Relaxed crystal structures

Cs2MgCrH6 (P-3m1), relaxed in r2SCAN:
{"group": "P-3m1", "cell": {"a": 6.359, "c": 5.018}, "sites": [["Cs", "2d", "1/3", "2/3", 0.258], ["Mg", "1a", 0, 0, 0], ["Cr", "1b", 0, 0, 0.5], ["H", "6i", 0.1284, 0.8716, 0.7146]]}

CsCaH3 (Pm-3m), relaxed in r2SCAN:
{"group": "Pm-3m", "cell": {"a": 4.603}, "sites": [["Cs", "1a", 0, 0, 0], ["Ca", "1b", 0.5, 0.5, 0.5], ["H", "3c", 0, 0.5, 0.5]]}

Ba2MgH6 (P-3m1), relaxed in r2SCAN:
{"group": "P-3m1", "cell": {"a": 5.693, "c": 4.518}, "sites": [["Ba", "2d", "1/3", "2/3", 0.7328], ["Mg", "1a", 0, 0, 0], ["H", "6i", 0.1711, 0.8289, 0.2249]]}

Sr2MgH6 (P-3m1), relaxed in r2SCAN:
{"group": "P-3m1", "cell": {"a": 5.471, "c": 4.187}, "sites": [["Sr", "2d", "1/3", "2/3", 0.7366], ["Mg", "1a", 0, 0, 0], ["H", "6i", 0.1767, 0.8233, 0.2348]]}

Y3MgH4 (P4/mmm), relaxed in r2SCAN:
{"group": "P4/mmm", "cell": {"a": 3.727, "c": 9.101}, "sites": [["Y", "1a", 0, 0, 0], ["Y", "2h", 0.5, 0.5, 0.2769], ["Mg", "1b", 0, 0, 0.5], ["H", "4i", 0, 0.5, 0.1404]]}

Lu3MgH4 (P4/mmm), relaxed in r2SCAN:
{"group": "P4/mmm", "cell": {"a": 3.516, "c": 9.309}, "sites": [["Lu", "1a", 0, 0, 0], ["Lu", "2h", 0.5, 0.5, 0.2663], ["Mg", "1b", 0, 0, 0.5], ["H", "4i", 0, 0.5, 0.1347]]}

Gd3MgH4 (P4/mmm), relaxed in r2SCAN:
{"group": "P4/mmm", "cell": {"a": 3.785, "c": 9.172}, "sites": [["Gd", "1a", 0, 0, 0], ["Gd", "2h", 0.5, 0.5, 0.2773], ["Mg", "1b", 0, 0, 0.5], ["H", "4i", 0, 0.5, 0.1419]]}

Eu2MgH6 (P-3m1), relaxed in r2SCAN:
{"group": "P-3m1", "cell": {"a": 5.383, "c": 4.067}, "sites": [["Eu", "2d", "1/3", "2/3", 0.7386], ["Mg", "1a", 0, 0, 0], ["H", "6i", 0.1797, 0.8203, 0.2374]]}

Y3MgH4 (P4/mmm), relaxed in r2SCAN:
{"group": "P4/mmm", "cell": {"a": 3.725, "c": 18.114}, "sites": [["Y", "1a", 0, 0, 0], ["Y", "2h", 0.5, 0.5, 0.1425], ["Y", "2g", 0, 0, 0.2801], ["Y", "1b", 0, 0, 0.5], ["Mg", "2h", 0.5, 0.5, 0.3947], ["H", "4i", 0, 0.5, 0.0705], ["H", "4i", 0, 0.5, 0.213]]}
